Relaxed point defects in BeZnS2 (Pmc21)

Each is one defect in a periodic cell, named by the atoms that it adds and removes. Nearby atoms may have rearranged, and its site needn't be the most stable one. Unless it was free, the lattice is the bulk crystal's, which may come from another functional.

P in place of one S atom (Be24PS47Zn24, atomic moments summing to 0.6 μB), relaxed in r2SCAN:
96
Lattice="0 0 -11.8613 10.8162 0 -5.9307 0 -12.6871 0" pbc="T T T"
S 7.207 -11.669 -15.617
S 9.013 -1.873 -15.626
S 9.002 -8.764 -15.507
S 7.213 -5.298 -15.461
Be 7.212 -0.957 -14.856
Be 9.013 -10.75 -14.842
Zn 7.224 -7.51 -14.787
Zn 10.781 -7.506 -14.779
Zn 5.408 -4.044 -14.792
Zn 9.025 -4.045 -14.793
S 9.014 -10.855 -12.676
S 1.806 -10.824 -12.653
S 5.414 -10.814 -12.662
S 3.611 -1.027 -12.646
S 7.206 -1.029 -12.65
S 3.637 -7.397 -12.488
S 7.302 -7.409 -12.496
S 5.415 -3.95 -12.495
S 1.812 -3.937 -12.497
S 9.019 -3.92 -12.497
Be 3.61 -11.739 -11.885
Be 7.206 -11.747 -11.89
Be 5.411 -1.952 -11.857
Be 1.807 -1.945 -11.855
Be 9.012 -1.939 -11.858
Zn 9.087 -8.726 -11.812
Zn 1.807 -8.647 -11.835
Zn 5.45 -8.645 -11.833
Zn 0 -5.175 -11.833
Zn 3.608 -5.184 -11.807
Zn 7.233 -5.181 -11.822
S 0.002 -11.668 -9.686
S 3.609 -11.663 -9.682
S 7.21 -11.663 -9.684
S 1.805 -1.873 -9.694
S 5.409 -1.874 -9.694
S 9.012 -1.87 -9.693
S 0.001 -5.282 -9.569
S 9.016 -8.754 -9.521
S 1.792 -8.747 -9.544
S 5.405 -8.742 -9.535
S 3.606 -5.298 -9.528
S 7.211 -5.295 -9.541
Be 9.019 -10.755 -8.891
Be 1.803 -10.742 -8.899
Be 5.41 -10.743 -8.895
Zn 7.209 -7.498 -8.854
Zn 1.795 -4.045 -8.861
Zn 5.409 -4.042 -8.861
Zn 9.012 -4.038 -8.86
Be 0.002 -0.955 -8.926
Be 3.607 -0.954 -8.924
Be 7.212 -0.953 -8.924
Zn 3.589 -7.508 -8.847
S 1.806 -10.844 -6.734
S 5.404 -10.814 -6.732
S 9.012 -10.826 -6.736
S 0.003 -1.035 -6.72
S 3.613 -1.027 -6.718
S 7.207 -1.026 -6.718
S 3.517 -7.407 -6.558
S 7.174 -7.394 -6.574
P 0.013 -7.336 -6.601
S 1.807 -3.918 -6.564
S 5.406 -3.947 -6.564
S 9.006 -3.936 -6.568
Be 0.006 -11.759 -5.963
Be 3.609 -11.745 -5.957
Be 7.208 -11.739 -5.96
Zn 5.365 -8.645 -5.901
Zn 9 -8.647 -5.935
Zn 0.008 -5.176 -5.881
Zn 3.594 -5.183 -5.888
Zn 7.213 -5.185 -5.881
Be 1.81 -1.937 -5.925
Be 5.408 -1.95 -5.926
Be 9.012 -1.944 -5.925
Zn 1.72 -8.709 -5.844
S 0.004 -11.666 -3.753
S 1.807 -1.869 -3.76
S 5.409 -1.877 -3.763
S 3.609 -11.665 -3.749
S 1.81 -8.761 -3.563
S 5.409 -8.745 -3.604
S 0.001 -5.277 -3.583
S 3.606 -5.298 -3.607
Be 5.41 -10.744 -2.966
Be 0.001 -0.954 -2.992
Be 3.609 -0.953 -2.99
Be 1.806 -10.757 -2.947
Zn 0.004 -7.492 -2.918
Zn 3.611 -7.5 -2.912
Zn 1.807 -4.038 -2.929
S 0.001 -1.03 -0.786
S 0.001 -7.393 -0.638
Be 0.002 -11.743 -0.026
